Relaxed structures from a DFT study of CCC adsorbed on Si-terminated C54-TiSi2(111)

They can include metastable forms and reference structures, such as a clean host or a free molecule. Learned potentials proposed many of the starting structures, and made any amorphous part.

A slab (C3Si48Ti24), relaxed in rev-vdW-DF2 with the first 30 atoms held:
75
Lattice="11.8869 0 0 -3.2621 11.4608 0 0 0 22.5" pbc="T T F"
Si 0.07 2.651 6
Si 6.014 2.651 6
Si 2.945 6.471 6
Si 8.889 6.471 6
Si -0.123 10.292 6
Si 5.82 10.292 6
Si 3.042 1.896 6.934
Si 8.986 1.896 6.934
Si -0.026 5.716 6.934
Si 5.917 5.716 6.934
Si 2.849 9.536 6.934
Si 8.792 9.536 6.934
Ti 5.072 0.384 7.256
Ti 11.016 0.384 7.256
Ti 2.004 4.204 7.256
Ti 7.947 4.204 7.256
Ti -1.065 8.024 7.256
Ti 4.879 8.024 7.256
Ti -0.968 3.448 8.19
Ti 4.975 3.448 8.19
Ti 1.907 7.269 8.19
Ti 7.85 7.269 8.19
Ti -1.162 11.089 8.19
Ti 4.782 11.089 8.19
Si 1.062 1.936 8.512
Si 7.005 1.936 8.512
Si 3.937 5.757 8.512
Si 9.88 5.757 8.512
Si 0.868 9.577 8.512
Si 6.812 9.577 8.512
Si 4.001 1.196 9.447
Si 0.948 5.019 9.445
Si 3.796 8.868 9.45
Si 9.94 1.203 9.459
Si 6.869 5.031 9.457
Si -2.126 8.846 9.479
Si 2.912 3.425 9.717
Si 8.851 3.448 9.717
Si -0.146 7.246 9.724
Si 5.773 7.296 9.702
Si 2.728 11.098 9.717
Si 8.683 11.094 9.743
Si -0.047 2.682 10.54
Si 5.875 2.693 10.538
Si 2.812 6.529 10.544
Si -0.246 10.333 10.544
Si 8.77 6.493 10.579
Si 5.707 10.372 10.628
Ti 2.01 1.193 11.098
Ti 7.902 1.199 11.064
Ti -1.044 4.998 11.098
Ti 4.804 4.965 11.078
Ti 1.799 8.83 11.128
Ti 7.777 8.8 11.197
Ti 4.972 0.439 11.887
Ti 10.877 0.395 11.91
Ti 1.88 4.25 11.889
Ti 7.848 4.255 11.931
Ti -1.182 8.082 11.929
Ti 4.744 8.084 11.927
Si 6.64 6.441 12.068
Si 9.781 2.683 12.207
Si 3.718 10.403 12.233
Si 3.84 2.724 12.254
Si 0.769 6.54 12.277
Si -2.268 10.476 12.294
Si 0.23 2.58 12.9
Si 6.183 2.6 12.899
Si 3.105 6.387 12.901
Si 0.052 10.266 12.907
Si 9.341 6.03 12.984
C 6.513 8.154 13.135
Si 6.025 10.133 13.073
C 9.09 7.974 13.214
C 7.81 8.126 13.468

A slab (C3Si48Ti24), relaxed in rev-vdW-DF2 with the first 30 atoms held:
75
Lattice="11.8869 0 0 -3.2621 11.4608 0 0 0 22.5" pbc="T T F"
Si 0.07 2.651 6
Si 6.014 2.651 6
Si 2.945 6.471 6
Si 8.889 6.471 6
Si -0.123 10.292 6
Si 5.82 10.292 6
Si 3.042 1.896 6.934
Si 8.986 1.896 6.934
Si -0.026 5.716 6.934
Si 5.917 5.716 6.934
Si 2.849 9.536 6.934
Si 8.792 9.536 6.934
Ti 5.072 0.384 7.256
Ti 11.016 0.384 7.256
Ti 2.004 4.204 7.256
Ti 7.947 4.204 7.256
Ti -1.065 8.024 7.256
Ti 4.879 8.024 7.256
Ti -0.968 3.448 8.19
Ti 4.975 3.448 8.19
Ti 1.907 7.269 8.19
Ti 7.85 7.269 8.19
Ti -1.162 11.089 8.19
Ti 4.782 11.089 8.19
Si 1.062 1.936 8.512
Si 7.005 1.936 8.512
Si 3.937 5.757 8.512
Si 9.88 5.757 8.512
Si 0.868 9.577 8.512
Si 6.812 9.577 8.512
Si 4.006 1.194 9.443
Si 9.939 1.2 9.448
Si -2.113 8.853 9.438
Si 3.835 8.852 9.434
Si 0.919 5.029 9.462
Si 6.859 5.005 9.464
Si 2.914 3.446 9.721
Si 8.867 3.442 9.732
Si 5.774 7.238 9.694
Si 2.734 11.085 9.731
Si 8.673 11.111 9.712
Si -0.168 7.283 9.761
Si 5.877 2.701 10.548
Si 8.738 6.447 10.534
Si 2.815 6.502 10.525
Si -0.046 2.701 10.556
Si -0.219 10.32 10.64
Si 5.718 10.403 10.648
Ti 7.674 8.794 10.937
Ti 1.999 1.206 11.03
Ti 7.892 1.181 11.063
Ti 4.821 4.981 11.112
Ti 1.876 8.813 11.092
Ti -1.074 5.005 11.162
Ti 4.984 0.374 11.931
Ti 7.88 4.244 11.941
Ti 1.877 4.28 11.901
Ti 4.82 8.041 11.881
Ti -1.383 8.197 11.935
Ti 11.06 0.193 12.012
Si 9.82 2.595 12.209
Si 0.707 6.629 12.249
Si 3.829 10.368 12.244
Si 3.841 2.706 12.263
Si 6.598 6.349 12.332
C 8.836 9.592 12.609
Si -1.657 10.766 12.637
Si 0.258 2.567 12.921
Si 6.203 2.561 12.901
Si 9.118 6.294 12.938
Si 3.048 6.491 12.892
C 6.897 8.12 12.976
C 8.335 8.329 12.997
Si 0.442 9.779 13.073
Si 6.147 9.942 13.114

A slab (C3Si48Ti24), relaxed in rev-vdW-DF2 with the first 30 atoms held:
75
Lattice="11.8869 0 0 -3.2621 11.4608 0 0 0 22.5" pbc="T T F"
Si 0.07 2.651 6
Si 6.014 2.651 6
Si 2.945 6.471 6
Si 8.889 6.471 6
Si -0.123 10.292 6
Si 5.82 10.292 6
Si 3.042 1.896 6.934
Si 8.986 1.896 6.934
Si -0.026 5.716 6.934
Si 5.917 5.716 6.934
Si 2.849 9.536 6.934
Si 8.792 9.536 6.934
Ti 5.072 0.384 7.256
Ti 11.016 0.384 7.256
Ti 2.004 4.204 7.256
Ti 7.947 4.204 7.256
Ti -1.065 8.024 7.256
Ti 4.879 8.024 7.256
Ti -0.968 3.448 8.19
Ti 4.975 3.448 8.19
Ti 1.907 7.269 8.19
Ti 7.85 7.269 8.19
Ti -1.162 11.089 8.19
Ti 4.782 11.089 8.19
Si 1.062 1.936 8.512
Si 7.005 1.936 8.512
Si 3.937 5.757 8.512
Si 9.88 5.757 8.512
Si 0.868 9.577 8.512
Si 6.812 9.577 8.512
Si 3.98 1.213 9.436
Si 0.916 5.035 9.447
Si -2.138 8.844 9.447
Si 9.958 1.2 9.453
Si 6.868 5.01 9.46
Si 3.818 8.854 9.456
Si 8.858 3.428 9.711
Si 2.909 3.473 9.695
Si -0.158 7.277 9.708
Si 5.808 7.268 9.736
Si 2.703 11.085 9.728
Si 8.677 11.081 9.714
Si -0.054 2.716 10.536
Si 2.834 6.511 10.535
Si 8.754 6.51 10.543
Si 5.724 10.339 10.545
Si -0.232 10.357 10.624
Si 5.868 2.678 10.658
Ti 1.971 1.2 11.048
Ti 7.973 1.17 11.113
Ti -1.085 4.997 11.115
Ti 4.87 5.004 11.115
Ti 1.811 8.807 11.088
Ti 7.762 8.821 11.129
Ti 10.927 0.42 11.893
Ti 1.857 4.261 11.868
Ti 7.858 4.258 11.881
Ti -1.205 8.039 11.886
Ti 4.757 8.071 11.905
Ti 4.871 0.403 12.022
Si 9.81 2.721 12.232
Si 0.77 6.534 12.203
Si -2.182 10.395 12.211
Si 3.68 10.384 12.178
Si 3.81 2.788 12.281
Si 6.698 6.538 12.27
Si 0.267 2.556 12.889
Si 3.103 6.394 12.898
Si 9.041 6.417 12.909
Si 5.993 10.227 12.911
Si 6.495 2.636 13.071
Si 0.169 9.734 13.07
C 4.869 2.01 13.671
C 0.815 11.064 14.055
C 4.494 0.803 14.154

A slab (C3Si48Ti24), relaxed in rev-vdW-DF2 with the first 30 atoms held:
75
Lattice="11.8869 0 0 -3.2621 11.4608 0 0 0 22.5" pbc="T T F"
Si 0.07 2.651 6
Si 6.014 2.651 6
Si 2.945 6.471 6
Si 8.889 6.471 6
Si -0.123 10.292 6
Si 5.82 10.292 6
Si 3.042 1.896 6.934
Si 8.986 1.896 6.934
Si -0.026 5.716 6.934
Si 5.917 5.716 6.934
Si 2.849 9.536 6.934
Si 8.792 9.536 6.934
Ti 5.072 0.384 7.256
Ti 11.016 0.384 7.256
Ti 2.004 4.204 7.256
Ti 7.947 4.204 7.256
Ti -1.065 8.024 7.256
Ti 4.879 8.024 7.256
Ti -0.968 3.448 8.19
Ti 4.975 3.448 8.19
Ti 1.907 7.269 8.19
Ti 7.85 7.269 8.19
Ti -1.162 11.089 8.19
Ti 4.782 11.089 8.19
Si 1.062 1.936 8.512
Si 7.005 1.936 8.512
Si 3.937 5.757 8.512
Si 9.88 5.757 8.512
Si 0.868 9.577 8.512
Si 6.812 9.577 8.512
Si 6.856 5.04 9.437
Si -2.131 8.848 9.443
Si 3.989 1.197 9.454
Si 9.947 1.21 9.461
Si 0.936 5.037 9.45
Si 3.791 8.845 9.464
Si 8.848 3.444 9.682
Si 2.914 3.458 9.713
Si -0.14 7.281 9.73
Si 5.79 7.277 9.721
Si 2.728 11.089 9.739
Si 8.642 11.09 9.764
Si -0.003 2.73 10.544
Si 5.857 2.703 10.547
Si 2.818 6.531 10.543
Si 8.771 6.506 10.534
Si -0.254 10.325 10.536
Si 5.672 10.268 10.61
Ti 1.982 1.155 11.128
Ti 7.924 1.204 11.063
Ti -1.059 5.04 11.107
Ti 7.766 8.813 11.08
Ti 4.872 5.006 11.155
Ti 1.79 8.84 11.161
Ti 4.938 0.425 11.897
Ti 1.87 4.282 11.887
Ti 7.854 4.263 11.872
Ti -1.202 8.103 11.882
Ti 4.777 8.067 11.912
Ti 10.756 0.462 12.012
Si 3.804 2.739 12.189
Si 6.707 6.536 12.238
Si 9.922 2.887 12.251
Si 0.748 6.589 12.29
Si -2.374 10.373 12.289
Si 3.828 10.478 12.322
C 8.709 0.012 12.924
Si 0.352 2.543 12.939
Si 6.165 2.467 12.924
Si 3.07 6.452 12.908
Si 9.029 6.484 12.906
Si -0.033 10.287 12.9
C 8.086 2.519 12.998
C 8.884 1.359 13.09
Si 6.298 9.765 13.145

A slab (C3Si48Ti24), relaxed in rev-vdW-DF2 with the first 30 atoms held:
75
Lattice="11.8869 0 0 -3.2621 11.4608 0 0 0 22.5" pbc="T T F"
Si 0.07 2.651 6
Si 6.014 2.651 6
Si 2.945 6.471 6
Si 8.889 6.471 6
Si -0.123 10.292 6
Si 5.82 10.292 6
Si 3.042 1.896 6.934
Si 8.986 1.896 6.934
Si -0.026 5.716 6.934
Si 5.917 5.716 6.934
Si 2.849 9.536 6.934
Si 8.792 9.536 6.934
Ti 5.072 0.384 7.256
Ti 11.016 0.384 7.256
Ti 2.004 4.204 7.256
Ti 7.947 4.204 7.256
Ti -1.065 8.024 7.256
Ti 4.879 8.024 7.256
Ti -0.968 3.448 8.19
Ti 4.975 3.448 8.19
Ti 1.907 7.269 8.19
Ti 7.85 7.269 8.19
Ti -1.162 11.089 8.19
Ti 4.782 11.089 8.19
Si 1.062 1.936 8.512
Si 7.005 1.936 8.512
Si 3.937 5.757 8.512
Si 9.88 5.757 8.512
Si 0.868 9.577 8.512
Si 6.812 9.577 8.512
Si 3.973 1.237 9.434
Si 9.903 1.204 9.444
Si 6.888 5.034 9.44
Si 3.836 8.849 9.447
Si 0.928 5.032 9.467
Si -2.141 8.857 9.47
Si 8.844 3.448 9.712
Si 5.804 7.268 9.728
Si 2.692 11.087 9.703
Si 8.669 11.117 9.721
Si 2.916 3.472 9.762
Si -0.173 7.261 9.759
Si -0.064 2.675 10.547
Si 5.913 2.71 10.515
Si 2.857 6.45 10.54
Si -0.296 10.344 10.539
Si 5.734 10.366 10.506
Si 8.76 6.543 10.568
Ti -1.124 4.964 11.012
Ti 4.928 4.985 11.117
Ti 1.79 8.822 11.053
Ti 7.697 8.815 11.121
Ti 1.996 1.187 11.155
Ti 7.906 1.162 11.159
Ti 4.927 0.526 11.893
Ti 10.816 0.45 11.863
Ti 1.794 4.308 11.934
Ti 7.853 4.297 11.894
Ti 4.744 8.06 11.898
Ti -1.047 8.169 11.996
Si 9.76 2.744 12.241
Si 3.764 2.836 12.299
Si 6.728 6.572 12.263
Si 3.571 10.336 12.276
Si -2.477 10.354 12.29
Si 0.225 2.532 12.905
Si 6.104 2.708 12.875
Si 0.19 6.05 12.909
Si 9.191 6.394 12.921
Si 2.656 6.776 12.861
C 0.985 7.764 12.933
C 1.771 10.193 12.92
Si 5.918 10.23 12.882
Si -0.281 10.725 13.04
C 0.88 9.121 13.148
